Relaxed point defects in Bi2TeO5 (Aem2)

Each is one defect in a periodic cell, named by the atoms that it adds and removes. Nearby atoms may have rearranged, and its site needn't be the most stable one. Unless it was free, the lattice is the bulk crystal's, which may come from another functional.

Ta in place of one Te atom (Bi24O60TaTe11, charge +1), loosely relaxed in r2SCAN+rVV10:
96
Lattice="-11.5418 0 0 0 8.2209 8.2457 0 8.2209 -8.2457" pbc="T T T"
O -0.067 8.201 -6.917
Bi -1.397 6.7 -5.784
Te -7.347 6.84 -5.656
Bi -10.395 9.516 -5.713
Te -4.47 9.484 -5.709
O -9.156 6.584 -5.315
O -3.046 8.782 -4.735
O -6.605 5.465 -4.643
O -0.196 10.836 -4.542
O -11.53 5.459 -4.406
O -6.961 8.202 -4.385
O -5.345 10.391 -4.261
O -0.118 8.182 -4.183
O -8.187 11.036 -4.248
O -3.386 5.64 -4.108
O -2.392 12.043 -3.674
O -9.172 3.751 -3.606
Ta -7.32 9.778 -3.257
Bi -10.435 6.861 -2.98
Te -4.258 6.876 -2.992
Bi -1.383 9.668 -3.029
Bi -7.218 3.963 -2.889
Bi -10.233 12.328 -2.895
Bi -4.307 12.295 -2.915
Bi -1.382 4.065 -2.838
O -8.758 9.03 -2.403
O -2.764 7.494 -2.078
O -11.467 10.903 -1.783
O -6.515 13.868 -1.769
O -5.013 2.338 -1.713
O -0.107 2.671 -1.741
O -0.221 5.573 -1.725
O -4.938 5.671 -1.704
O -6.468 10.617 -1.746
O -11.297 13.796 -1.709
O -8.169 5.555 -1.394
O -0.016 8.242 -1.444
O -3.382 13.783 -1.416
O -8.184 2.521 -1.313
O -3.345 10.778 -1.345
O -9.103 12 -0.978
O -2.366 3.831 -0.811
Te -7.303 6.907 -0.423
Bi -1.291 1.456 -0.277
Te -4.263 9.518 -0.303
Bi -10.266 9.686 -0.32
Bi -7.15 12.109 -0.313
Te -4.25 15.074 -0.35
Te -7.298 1.295 -0.208
Bi -1.264 6.911 -0.196
Bi -10.331 15.146 -0.173
Bi -10.212 4.148 -0.136
Bi -4.321 4.056 -0.141
Bi -1.315 12.343 -0.112
O -8.801 7.517 0.509
O -2.719 15.669 0.533
O -8.809 0.716 0.717
O -2.794 8.933 0.68
O -11.318 2.659 1.039
O -11.435 5.554 0.988
O -6.477 5.92 0.958
O -5.037 10.697 0.952
O -0.121 10.894 1
O -0.137 13.783 1.015
O -4.992 14.005 1
O -6.631 2.508 1.079
O -3.366 5.638 1.299
O -11.505 8.223 1.299
O -8.101 10.845 1.438
O -3.547 2.658 1.705
O -9.132 4.522 1.767
O -2.362 12.574 1.848
Bi -10.207 6.742 2.435
Te -4.18 6.894 2.434
Bi -7.208 4.3 2.494
Te -7.257 9.503 2.451
Bi -1.194 9.536 2.531
Bi -1.361 4.105 2.621
Bi -4.316 12.36 2.557
Bi -10.219 12.375 2.714
O -2.598 7.381 3.298
O -8.771 8.908 3.357
O -4.894 5.732 3.739
O -0.136 5.515 3.77
O -6.47 10.522 3.831
O -11.407 10.889 3.756
O -11.519 8.245 4.082
O -3.384 10.842 4.124
O -8.208 5.713 4.164
Te -4.216 9.53 5.173
Bi -10.183 9.708 5.21
Te -7.241 6.892 5.254
Bi -1.181 6.892 5.267
O -2.644 8.994 6.05
O -8.639 7.563 6.278
O 0 8.23 6.868

Ta in place of one Te atom (Bi24O60TaTe11, charge -1), loosely relaxed in r2SCAN+rVV10:
96
Lattice="-11.5418 0 0 0 8.2209 8.2457 0 8.2209 -8.2457" pbc="T T T"
O -0.084 8.217 -6.903
Te -7.424 6.424 -6.129
Bi -1.391 6.707 -5.777
Bi -10.384 9.526 -5.715
Te -4.558 9.543 -5.657
O -9.187 6.494 -5.319
O -6.541 5.411 -4.749
O -3.132 8.862 -4.655
O -0.222 10.818 -4.544
O -0.002 5.467 -4.406
O -5.293 10.778 -4.415
O -8.197 10.974 -4.32
O -0.124 8.182 -4.176
O -3.348 5.586 -4.108
O -6.552 8.38 -3.948
O -2.414 12.046 -3.665
O -9.152 3.788 -3.645
Ta -7.367 9.763 -3.122
Bi -7.18 4.034 -2.97
Te -4.272 6.844 -3.029
Bi -10.398 6.872 -2.995
Bi -1.395 9.663 -3.023
Bi -10.19 12.312 -2.899
Bi -4.343 12.289 -2.895
Bi -1.354 4.075 -2.847
O -8.884 9.007 -2.332
O -2.763 7.443 -2.097
O -11.449 10.9 -1.793
O -5.009 2.311 -1.693
O -0.099 2.669 -1.731
O -4.946 5.639 -1.728
O -0.186 5.562 -1.725
O -6.348 10.532 -1.693
O -11.243 13.814 -1.74
O -6.52 13.957 -1.697
O -8.121 2.532 -1.422
O -8.164 5.55 -1.403
O -0.012 8.231 -1.438
O -3.342 13.852 -1.389
O -3.362 10.788 -1.331
O -9.051 11.953 -1.017
O -2.367 3.838 -0.818
Te -7.291 6.904 -0.432
Bi -10.232 9.683 -0.357
Bi -1.308 1.463 -0.261
Te -4.281 9.505 -0.312
Te -4.236 15.108 -0.322
Te -7.375 1.308 -0.22
Bi -1.272 6.909 -0.216
Bi -7.14 12.196 -0.193
Bi -10.325 15.175 -0.178
Bi -4.324 4.022 -0.13
Bi -10.205 4.133 -0.119
Bi -1.327 12.336 -0.111
O -9.022 0.882 0.545
O -8.801 7.503 0.504
O -2.759 8.933 0.624
O -2.727 15.71 0.592
O -6.47 5.93 0.95
O -11.438 5.544 0.973
O -5.004 10.624 1.024
O -0.152 10.874 0.966
O -0.16 13.805 0.995
O -4.962 13.973 0.992
O -6.724 2.539 1.053
O -11.355 2.682 1.066
O -11.527 8.193 1.311
O -3.379 5.603 1.352
O -8.1 10.836 1.486
O -3.527 2.547 1.57
O -9.164 4.519 1.798
O -2.355 12.556 1.839
Bi -10.217 6.721 2.422
Te -4.206 6.889 2.442
Te -7.235 9.483 2.456
Bi -1.189 9.555 2.504
Bi -1.386 4.091 2.625
Bi -7.236 4.236 2.557
Bi -4.311 12.345 2.586
Bi -10.171 12.455 2.697
O -2.641 7.409 3.319
O -8.733 8.873 3.384
O -0.151 5.51 3.743
O -11.393 10.908 3.74
O -4.934 5.781 3.78
O -6.438 10.491 3.84
O -11.517 8.25 4.088
O -8.231 5.688 4.25
O -3.376 10.823 4.159
Te -4.221 9.506 5.188
Bi -10.185 9.731 5.19
Te -7.257 6.916 5.276
Bi -1.171 6.884 5.263
O -2.663 8.957 6.082
O -8.657 7.603 6.292
O -0.026 8.227 6.868

Ta in place of one Te atom (Bi24O60TaTe11, atomic moments summing to 0.6 μB), loosely relaxed in r2SCAN+rVV10:
96
Lattice="-11.5418 0 0 0 8.2209 8.2457 0 8.2209 -8.2457" pbc="T T T"
O -0.071 8.205 -6.91
Bi -1.386 6.705 -5.781
Te -7.354 6.764 -5.76
Bi -10.384 9.512 -5.709
Te -4.498 9.493 -5.712
O -9.156 6.717 -5.204
O -3.077 8.788 -4.727
O -6.533 5.519 -4.594
O -0.204 10.833 -4.54
O -11.515 5.472 -4.403
O -6.91 8.193 -4.305
O -5.342 10.487 -4.316
O -8.196 10.999 -4.299
O -0.117 8.19 -4.178
O -3.373 5.631 -4.094
O -2.429 12.019 -3.687
O -9.142 3.794 -3.621
Ta -7.366 9.724 -3.248
Bi -10.409 6.881 -2.985
Te -4.281 6.868 -3.001
Bi -1.391 9.665 -3.025
Bi -7.183 4.001 -2.908
Bi -10.221 12.321 -2.896
Bi -4.347 12.265 -2.91
Bi -1.369 4.083 -2.836
O -8.868 9.038 -2.427
O -2.789 7.487 -2.069
O -0.101 2.672 -1.752
O -11.478 10.913 -1.788
O -5 2.32 -1.697
O -0.223 5.573 -1.714
O -4.95 5.661 -1.706
O -6.466 10.514 -1.745
O -11.274 13.804 -1.716
O -6.519 13.894 -1.749
O -8.163 2.525 -1.35
O -8.154 5.551 -1.402
O -0.041 8.259 -1.44
O -3.379 13.796 -1.439
O -3.369 10.785 -1.333
O -9.099 11.962 -0.995
O -2.368 3.837 -0.82
Te -7.297 6.905 -0.421
Te -4.232 15.071 -0.35
Bi -1.277 1.454 -0.275
Te -4.276 9.514 -0.292
Bi -10.253 9.696 -0.345
Te -7.33 1.289 -0.216
Bi -1.273 6.919 -0.202
Bi -7.167 12.15 -0.248
Bi -10.301 15.151 -0.172
Bi -4.32 4.043 -0.138
Bi -10.214 4.149 -0.135
Bi -1.316 12.35 -0.101
O -8.812 7.503 0.495
O -2.687 15.647 0.522
O -8.899 0.76 0.64
O -2.776 8.95 0.668
O -11.326 2.664 1.036
O -11.437 5.555 0.985
O -6.478 5.925 0.962
O -5.033 10.672 0.993
O -0.117 10.899 0.987
O -0.132 13.787 1.02
O -4.954 13.979 0.988
O -6.668 2.505 1.067
O -3.371 5.622 1.322
O -11.509 8.218 1.308
O -8.115 10.814 1.449
O -3.535 2.622 1.652
O -9.141 4.523 1.773
O -2.353 12.552 1.862
Bi -10.213 6.733 2.428
Te -4.19 6.884 2.445
Bi -7.221 4.264 2.518
Te -7.238 9.49 2.452
Bi -1.178 9.559 2.52
Bi -1.375 4.098 2.628
Bi -4.316 12.362 2.574
Bi -10.174 12.423 2.71
O -2.617 7.388 3.316
O -8.734 8.879 3.38
O -11.356 10.899 3.722
O -0.149 5.517 3.764
O -4.916 5.735 3.752
O -6.451 10.523 3.821
O -11.513 8.257 4.09
O -3.381 10.841 4.139
O -8.209 5.692 4.187
Te -4.21 9.521 5.178
Bi -10.17 9.715 5.201
Te -7.246 6.893 5.257
Bi -1.173 6.898 5.272
O -2.639 8.98 6.052
O -8.657 7.561 6.267
O -11.524 8.238 6.868

Ta in place of one Te atom (Bi24O60TaTe11, charge +1), loosely relaxed in HSE06:
96
Lattice="-11.5418 0 0 0 8.2209 8.2457 0 8.2209 -8.2457" pbc="T T T"
O -8.73 8.897 -7.473
O -0.061 8.188 -6.907
Bi -1.373 6.71 -5.809
Bi -10.405 9.523 -5.748
Te -4.472 9.509 -5.683
Te -7.315 6.856 -5.628
O -9.107 6.621 -5.293
O -3.087 8.785 -4.689
O -6.611 5.476 -4.619
O -0.28 10.784 -4.621
O -11.507 5.459 -4.445
O -6.901 8.209 -4.366
O -5.339 10.436 -4.257
O -0.117 8.177 -4.168
O -8.189 10.996 -4.242
O -3.385 5.652 -4.098
O -2.409 12.069 -3.689
O -9.168 3.782 -3.613
Ta -7.297 9.779 -3.239
Bi -1.373 9.654 -3.051
Bi -10.461 6.838 -2.998
Te -4.258 6.863 -2.976
Bi -7.228 3.967 -2.881
Bi -10.202 12.335 -2.886
Bi -4.302 12.313 -2.901
Bi -1.42 4.068 -2.826
O -8.69 9.009 -2.365
O -2.802 7.5 -2.034
O -0.155 2.643 -1.808
O -0.282 5.595 -1.777
O -11.421 10.875 -1.85
O -11.243 13.831 -1.769
O -6.523 13.849 -1.779
O -5.014 2.382 -1.711
O -4.931 5.652 -1.703
O -6.45 10.642 -1.74
O -8.167 5.572 -1.364
O -0.01 8.228 -1.427
O -3.392 13.795 -1.386
O -8.185 2.508 -1.303
O -3.338 10.768 -1.33
O -9.083 12.035 -1.019
O -2.383 3.859 -0.848
Te -7.297 6.896 -0.383
Bi -1.273 1.449 -0.31
Te -4.264 9.534 -0.287
Bi -10.292 9.678 -0.346
Bi -7.146 12.119 -0.32
Te -4.258 15.069 -0.321
Te -7.285 1.311 -0.194
Bi -1.262 6.902 -0.216
Bi -10.327 15.133 -0.199
Bi -10.182 4.14 -0.129
Bi -4.318 4.074 -0.146
Bi -1.354 12.332 -0.095
O -8.759 7.538 0.563
O -2.771 15.694 0.587
O -2.838 8.911 0.716
O -11.391 5.571 0.932
O -0.177 10.856 0.936
O -11.267 2.623 0.97
O -6.484 5.898 0.981
O -5.021 10.721 0.955
O -0.177 13.798 0.962
O -4.996 13.994 1.014
O -6.626 2.538 1.068
O -3.379 5.655 1.32
O -11.51 8.212 1.312
O -8.107 10.835 1.432
O -3.538 2.651 1.722
O -9.123 4.489 1.741
O -2.384 12.539 1.817
Bi -10.231 6.739 2.408
Bi -7.218 4.284 2.494
Te -4.189 6.885 2.463
Te -7.258 9.531 2.466
Bi -1.188 9.537 2.504
Bi -1.414 4.103 2.639
Bi -4.317 12.36 2.56
Bi -10.174 12.384 2.737
O -2.643 7.409 3.343
O -8.73 8.902 3.397
O -0.181 5.526 3.725
O -11.336 10.85 3.673
O -4.895 5.72 3.755
O -6.49 10.57 3.827
O -11.523 8.243 4.093
O -3.389 10.818 4.138
O -8.206 5.719 4.17
Bi -1.171 6.876 5.238
Te -4.232 9.545 5.204
Bi -10.201 9.696 5.178
Te -7.24 6.88 5.261
O -2.707 8.968 6.109
O -8.601 7.563 6.307
O -0.001 8.222 6.883

Ta in place of one Te atom (Bi24O60TaTe11, atomic moments summing to 0.6 μB), loosely relaxed in HSE06:
96
Lattice="-11.5418 0 0 0 8.2209 8.2457 0 8.2209 -8.2457" pbc="T T T"
O -0.061 8.192 -6.902
Te -7.347 6.731 -5.758
Bi -1.358 6.724 -5.806
Bi -10.384 9.518 -5.746
Te -4.499 9.526 -5.664
O -9.128 6.727 -5.189
O -3.1 8.806 -4.684
O -6.558 5.507 -4.573
O -0.28 10.78 -4.62
O -11.496 5.473 -4.447
O -5.314 10.559 -4.299
O -8.197 10.952 -4.321
O -6.84 8.219 -4.15
O -0.115 8.178 -4.164
O -3.377 5.63 -4.095
O -2.428 12.071 -3.701
O -9.14 3.841 -3.626
Ta -7.37 9.731 -3.206
Bi -10.425 6.851 -3.01
Te -4.277 6.853 -2.999
Bi -1.374 9.648 -3.049
Bi -7.195 4.004 -2.899
Bi -10.187 12.321 -2.885
Bi -4.325 12.296 -2.907
Bi -1.411 4.081 -2.82
O -8.854 9.07 -2.35
O -2.818 7.482 -2.042
O -11.43 10.887 -1.851
O -0.156 2.638 -1.821
O -0.272 5.592 -1.776
O -11.22 13.837 -1.789
O -6.527 13.871 -1.755
O -4.994 2.363 -1.694
O -4.944 5.647 -1.712
O -6.451 10.578 -1.718
O -8.164 2.496 -1.352
O -8.155 5.56 -1.363
O -0.033 8.243 -1.426
O -3.382 13.818 -1.391
O -3.356 10.765 -1.337
O -9.075 12.035 -1.024
O -2.382 3.885 -0.855
Te -7.291 6.894 -0.385
Bi -10.275 9.676 -0.376
Bi -1.256 1.437 -0.303
Te -4.266 9.524 -0.287
Bi -7.143 12.122 -0.293
Te -4.234 15.077 -0.308
Te -7.319 1.297 -0.209
Bi -1.272 6.903 -0.234
Bi -10.305 15.128 -0.207
Bi -10.177 4.141 -0.126
Bi -4.317 4.067 -0.146
Bi -1.362 12.333 -0.084
O -8.769 7.532 0.542
O -2.735 15.7 0.583
O -8.835 0.711 0.685
O -2.813 8.917 0.694
O -11.387 5.573 0.92
O -0.187 10.859 0.924
O -6.669 2.528 1.05
O -11.27 2.63 0.973
O -6.48 5.91 0.983
O -5.008 10.696 0.977
O -0.181 13.805 0.957
O -4.953 13.988 1.025
O -3.383 5.641 1.336
O -11.52 8.201 1.32
O -8.104 10.815 1.429
O -3.535 2.614 1.667
O -9.127 4.493 1.74
O -2.373 12.502 1.831
Bi -10.231 6.736 2.395
Bi -7.229 4.236 2.517
Te -4.196 6.88 2.468
Te -7.242 9.523 2.465
Bi -1.174 9.563 2.484
Bi -1.416 4.09 2.638
Bi -4.312 12.356 2.575
Bi -10.134 12.434 2.733
O -2.656 7.413 3.353
O -8.706 8.889 3.406
O -11.286 10.864 3.639
O -0.187 5.526 3.705
O -4.911 5.728 3.763
O -6.472 10.574 3.815
O -11.512 8.25 4.1
O -8.207 5.692 4.192
O -3.381 10.81 4.153
Bi -1.161 6.874 5.233
Te -4.221 9.531 5.212
Bi -10.194 9.699 5.164
Te -7.247 6.872 5.264
O -2.701 8.943 6.116
O -8.619 7.561 6.295
O -11.527 8.223 6.886

Ta in place of one Te atom (Bi24O60TaTe11, charge -1), relaxed in HSE06:
96
Lattice="-11.5418 0 0 0 8.2209 8.2457 0 8.2209 -8.2457" pbc="T T T"
O -0.078 8.207 -6.903
Te -7.433 6.43 -6.084
Bi -1.366 6.72 -5.803
Bi -10.391 9.533 -5.755
Te -4.513 9.582 -5.637
O -9.187 6.509 -5.289
O -6.569 5.402 -4.715
O -3.121 8.876 -4.626
O -0.295 10.764 -4.616
O -11.535 5.445 -4.434
O -5.22 10.838 -4.421
O -8.173 10.928 -4.309
O -0.112 8.168 -4.167
O -3.349 5.594 -4.115
O -6.494 8.415 -3.819
O -9.155 3.829 -3.655
O -2.409 12.112 -3.677
Ta -7.372 9.772 -3.053
Bi -7.196 4.04 -2.967
Bi -10.413 6.836 -3.021
Te -4.265 6.833 -3.028
Bi -1.368 9.635 -3.04
Bi -10.163 12.328 -2.897
Bi -4.32 12.325 -2.898
Bi -1.39 4.083 -2.844
O -8.857 8.995 -2.253
O -2.785 7.437 -2.077
O -11.399 10.874 -1.853
O -0.141 2.645 -1.804
O -0.243 5.582 -1.777
O -11.203 13.845 -1.801
O -5.004 2.352 -1.688
O -4.931 5.625 -1.737
O -6.374 10.624 -1.659
O -6.51 13.938 -1.701
O -8.133 2.525 -1.401
O -8.166 5.574 -1.38
O -0.007 8.215 -1.426
O -3.349 10.784 -1.312
O -3.344 13.881 -1.343
O -9.027 12.021 -1.054
O -2.384 3.891 -0.86
Te -7.287 6.894 -0.394
Bi -10.263 9.665 -0.381
Bi -1.287 1.456 -0.301
Te -4.289 9.528 -0.301
Te -4.256 15.107 -0.282
Te -7.362 1.317 -0.216
Bi -1.271 6.891 -0.237
Bi -7.137 12.215 -0.198
Bi -10.325 15.154 -0.208
Bi -4.32 4.046 -0.149
Bi -10.175 4.122 -0.115
Bi -1.373 12.328 -0.107
O -8.95 0.823 0.599
O -8.759 7.516 0.563
O -2.834 8.884 0.664
O -2.805 15.749 0.672
O -11.382 5.568 0.913
O -0.235 10.831 0.897
O -6.704 2.546 1.043
O -11.315 2.652 1
O -6.469 5.899 0.955
O -5.008 10.649 1.018
O -0.195 13.814 0.951
O -4.989 13.965 1.007
O -11.538 8.176 1.324
O -3.387 5.616 1.376
O -8.106 10.815 1.468
O -3.483 2.55 1.581
O -9.156 4.454 1.777
O -2.387 12.521 1.802
Bi -10.234 6.721 2.398
Te -4.216 6.884 2.464
Te -7.237 9.506 2.469
Bi -1.184 9.557 2.476
Bi -1.426 4.085 2.639
Bi -7.243 4.192 2.552
Bi -4.316 12.348 2.583
Bi -10.134 12.472 2.699
O -2.69 7.436 3.362
O -8.695 8.863 3.416
O -11.303 10.849 3.632
O -0.178 5.518 3.701
O -4.934 5.779 3.796
O -6.465 10.533 3.836
O -11.518 8.243 4.096
O -3.388 10.798 4.163
O -8.229 5.67 4.265
Bi -10.198 9.72 5.145
Bi -1.161 6.868 5.234
Te -4.235 9.521 5.216
Te -7.258 6.888 5.283
O -2.719 8.937 6.13
O -8.619 7.593 6.319
O -0.035 8.212 6.882

Mo in place of one Bi atom (Bi23MoO60Te12, charge +3), loosely relaxed in r2SCAN+rVV10:
96
Lattice="-11.5418 0 0 0 8.2209 8.2457 0 8.2209 -8.2457" pbc="T T T"
O -0.041 8.324 -6.848
Te -7.35 6.848 -5.79
Te -4.365 9.57 -5.768
Bi -1.247 6.903 -5.628
Bi -10.271 9.531 -5.626
O -8.94 7.417 -4.942
O -3.01 8.94 -4.644
O -5.193 10.87 -4.625
O -6.659 5.687 -4.504
O -0.125 10.919 -4.436
O -11.429 5.597 -4.303
O -3.312 5.583 -4.187
O -11.489 8.294 -4.149
O -8.109 10.945 -4.124
O -9.151 3.758 -3.616
O -2.387 12.15 -3.504
Te -7.323 9.589 -3.091
Te -4.139 6.827 -3.042
Bi -7.214 4.046 -2.86
Bi -10.209 6.947 -2.865
Bi -1.286 9.693 -2.947
Bi -1.258 4.165 -2.826
Bi -4.325 12.319 -2.77
Bi -10.227 12.378 -2.782
O -8.935 9.078 -2.282
O -2.532 7.335 -2.22
O -4.784 5.662 -1.721
O -8.067 5.85 -1.663
O -6.519 10.568 -1.704
O -11.467 10.958 -1.655
O -6.608 13.934 -1.733
O -8.047 2.331 -1.554
O -4.938 2.39 -1.615
O -11.389 13.81 -1.626
O -11.421 2.897 -1.522
O -11.487 5.438 -1.483
O -11.533 8.277 -1.425
O -3.422 10.845 -1.279
O -3.351 13.862 -1.348
O -2.227 3.867 -0.797
O -9.174 12.051 -0.841
Te -7.286 6.906 -0.321
Te -4.27 9.494 -0.294
Te -4.21 15.125 -0.252
Te -7.261 1.258 -0.243
Bi -1.392 1.366 -0.213
Bi -4.209 4.062 -0.168
Bi -1.299 7.053 -0.169
Bi -10.187 9.741 -0.25
Bi -10.302 15.172 -0.185
Bi -7.237 12.28 -0.127
Mo -10.88 4.157 -0.048
Bi -1.295 12.376 -0.039
O -9.212 4.167 0.215
O -2.673 8.928 0.541
O -8.836 0.753 0.631
O -8.831 7.478 0.551
O -2.653 15.776 0.577
O -6.553 5.695 0.925
O -6.532 2.468 1.002
O -11.451 2.827 1.084
O -11.474 5.472 1.085
O -5.027 10.49 1.097
O -0.037 10.959 1.115
O -0.176 13.843 1.147
O -4.854 14.005 1.1
O -0.042 8.254 1.339
O -8.198 13.846 1.31
O -3.264 5.711 1.377
O -3.305 2.505 1.457
O -8.161 10.847 1.477
O -2.355 12.005 1.912
Te -4.334 6.838 2.426
Te -7.287 9.528 2.482
Bi -1.318 9.781 2.523
Bi -10.322 7.042 2.626
Bi -4.303 12.253 2.623
Bi -6.905 4.146 2.652
Bi -10.234 12.396 2.719
Bi -1.423 4.153 2.816
O -8.862 8.975 3.38
O -5.148 5.486 3.527
O -3.021 7.438 3.6
O -0.16 5.606 3.818
O -6.471 10.561 3.818
O -11.504 10.986 3.892
O -8.136 5.607 4.046
O -11.488 8.284 4.093
O -3.336 10.844 4.24
Te -7.347 6.856 5.217
Bi -1.197 6.954 5.332
Te -4.215 9.54 5.264
Bi -10.097 9.795 5.273
O -8.921 7.371 6.064
O -2.641 9.002 6.152
O -0.031 8.29 6.876

Mo in place of one Bi atom (Bi23MoO60Te12, charge +1), loosely relaxed in r2SCAN+rVV10:
96
Lattice="-11.5418 0 0 0 8.2209 8.2457 0 8.2209 -8.2457" pbc="T T T"
O -11.531 8.203 -6.826
Bi -1.495 6.543 -5.851
Te -4.289 9.513 -5.793
Te -7.229 6.763 -5.705
Mo -10.899 9.504 -5.73
O -9.199 9.493 -5.717
O -2.798 8.896 -4.843
O -6.279 5.552 -4.624
O -8.709 6.841 -4.602
O -0.159 10.853 -4.574
O -5.051 10.613 -4.468
O -11.461 5.573 -4.431
O -3.321 5.666 -4.152
O -11.439 8.428 -4.214
O -8.007 11.193 -3.795
O -9.154 3.738 -3.641
O -2.374 12.035 -3.637
Te -7.349 9.606 -3.07
Bi -10.321 6.919 -2.976
Te -4.206 6.904 -3.04
Bi -1.407 9.736 -2.96
Bi -7.213 3.93 -2.864
Bi -4.335 12.246 -2.924
Bi -10.118 12.337 -2.885
Bi -1.277 4.113 -2.834
O -2.668 7.517 -2.179
O -8.924 9.03 -2.234
O -4.959 2.655 -1.966
O -11.413 10.942 -1.751
O -11.343 13.799 -1.755
O -0.085 2.665 -1.722
O -0.1 5.515 -1.654
O -4.851 5.765 -1.697
O -6.47 13.999 -1.738
O -6.506 10.414 -1.59
O -8.16 2.488 -1.41
O -0.058 8.268 -1.428
O -3.356 10.661 -1.443
O -3.357 13.731 -1.361
O -8.316 5.512 -1.254
O -9.142 12.541 -0.928
O -2.339 3.771 -0.849
Bi -1.395 1.495 -0.395
Te -4.264 15.067 -0.392
Te -7.336 6.848 -0.348
Te -4.256 9.474 -0.286
Bi -10.236 15.003 -0.312
Te -7.41 1.211 -0.153
Bi -4.317 4.034 -0.19
Bi -1.251 6.878 -0.211
Bi -10.315 9.611 -0.246
Bi -1.28 12.332 -0.177
Bi -7.19 12.363 -0.2
Bi -10.165 4.122 -0.074
O -8.781 7.551 0.61
O -2.712 8.909 0.605
O -2.761 15.671 0.568
O -0.121 13.791 0.948
O -6.564 2.522 1.026
O -11.42 5.514 1.03
O -6.496 5.847 1.003
O -4.896 10.697 0.983
O -0.156 10.906 1.033
O -5.067 14.033 0.964
O -11.389 2.571 1.169
O -11.502 8.188 1.283
O -8.066 13.852 1.297
O -3.365 2.553 1.419
O -3.337 5.584 1.353
O -8.178 10.902 1.459
O -2.365 12.728 1.81
O -9.142 4.498 1.852
Te -4.207 6.852 2.436
Te -7.28 9.57 2.42
Bi -10.183 6.721 2.482
Bi -1.216 9.524 2.534
Bi -7.207 4.134 2.558
Bi -1.391 4.185 2.641
Bi -4.344 12.384 2.552
Bi -10.189 12.364 2.697
O -2.657 7.414 3.31
O -8.745 8.926 3.372
O -0.152 5.537 3.788
O -4.903 5.709 3.758
O -6.46 10.596 3.794
O -11.428 10.923 3.771
O -3.303 10.791 3.966
O -11.521 8.254 4.069
O -8.207 5.747 4.194
Te -4.237 9.624 5.098
Te -7.245 6.959 5.249
Bi -10.169 9.701 5.213
Bi -1.189 6.916 5.28
O -2.702 9.073 6.062
O -8.707 7.577 6.237
O -0.025 8.206 6.86

Mo in place of one Bi atom (Bi23MoO60Te12, charge +2, atomic moments summing to 0.9 μB), loosely relaxed in r2SCAN+rVV10:
96
Lattice="-11.5418 0 0 0 8.2209 8.2457 0 8.2209 -8.2457" pbc="T T T"
O -0.035 8.327 -6.859
Te -7.344 6.852 -5.803
Te -4.358 9.569 -5.789
Bi -10.298 9.6 -5.661
Bi -1.247 6.927 -5.626
O -8.914 7.435 -4.945
O -2.981 8.971 -4.672
O -5.21 10.845 -4.64
O -6.655 5.694 -4.509
O -0.102 10.955 -4.405
O -11.416 5.613 -4.297
O -3.322 5.597 -4.229
O -11.486 8.331 -4.165
O -8.116 10.966 -4.133
O -9.149 3.761 -3.624
O -2.377 12.079 -3.505
Te -4.133 6.828 -3.06
Te -7.321 9.604 -3.117
Bi -1.305 9.728 -2.954
Bi -7.212 4.04 -2.881
Bi -10.211 6.992 -2.879
Bi -1.194 4.187 -2.781
Bi -4.308 12.288 -2.792
Bi -10.244 12.396 -2.775
O -8.922 9.094 -2.282
O -2.527 7.309 -2.236
O -4.803 5.648 -1.762
O -6.518 10.576 -1.725
O -6.646 13.922 -1.748
O -4.962 2.362 -1.639
O -8.119 5.777 -1.618
O -11.48 10.975 -1.644
O -11.404 13.815 -1.598
O -8.076 2.376 -1.529
O -11.402 2.878 -1.482
O -11.436 5.468 -1.447
O -11.514 8.283 -1.423
O -3.363 13.85 -1.357
O -3.427 10.823 -1.27
O -2.251 3.836 -0.809
O -9.182 12.044 -0.831
Te -7.26 1.261 -0.271
Te -7.302 6.895 -0.348
Te -4.279 9.481 -0.273
Bi -1.328 1.477 -0.209
Bi -4.231 4.053 -0.189
Bi -1.235 7.008 -0.151
Bi -10.193 9.758 -0.249
Te -4.221 15.103 -0.244
Bi -10.31 15.185 -0.174
Bi -7.239 12.276 -0.13
Mo -10.711 4.178 -0.015
Bi -1.303 12.391 -0.034
O -9.099 4.159 0.532
O -8.828 7.472 0.547
O -8.824 0.752 0.615
O -2.713 8.93 0.604
O -2.684 15.702 0.631
O -6.519 5.731 0.915
O -6.5 2.439 0.987
O -11.508 2.84 1.144
O -11.507 5.5 1.149
O -5.07 10.502 1.084
O -0.047 10.967 1.119
O -4.924 13.957 1.063
O -0.18 13.848 1.159
O -3.298 5.696 1.322
O -0.041 8.269 1.343
O -8.204 13.842 1.312
O -3.327 2.527 1.436
O -8.169 10.839 1.481
O -2.377 12.001 1.901
Te -4.331 6.818 2.409
Te -7.288 9.517 2.476
Bi -1.327 9.785 2.523
Bi -6.938 4.153 2.604
Bi -10.344 7 2.608
Bi -4.32 12.25 2.626
Bi -10.237 12.402 2.725
Bi -1.376 4.173 2.763
O -8.843 8.957 3.39
O -5.156 5.462 3.496
O -2.986 7.356 3.579
O -6.473 10.553 3.812
O -0.149 5.602 3.866
O -11.507 10.995 3.903
O -8.136 5.613 4.004
O -11.505 8.283 4.085
O -3.348 10.84 4.223
Te -7.36 6.849 5.197
Te -4.204 9.524 5.248
Bi -10.116 9.764 5.268
Bi -1.203 6.975 5.354
O -8.946 7.348 6.031
O -2.629 9.015 6.133
O -0.002 8.314 6.866
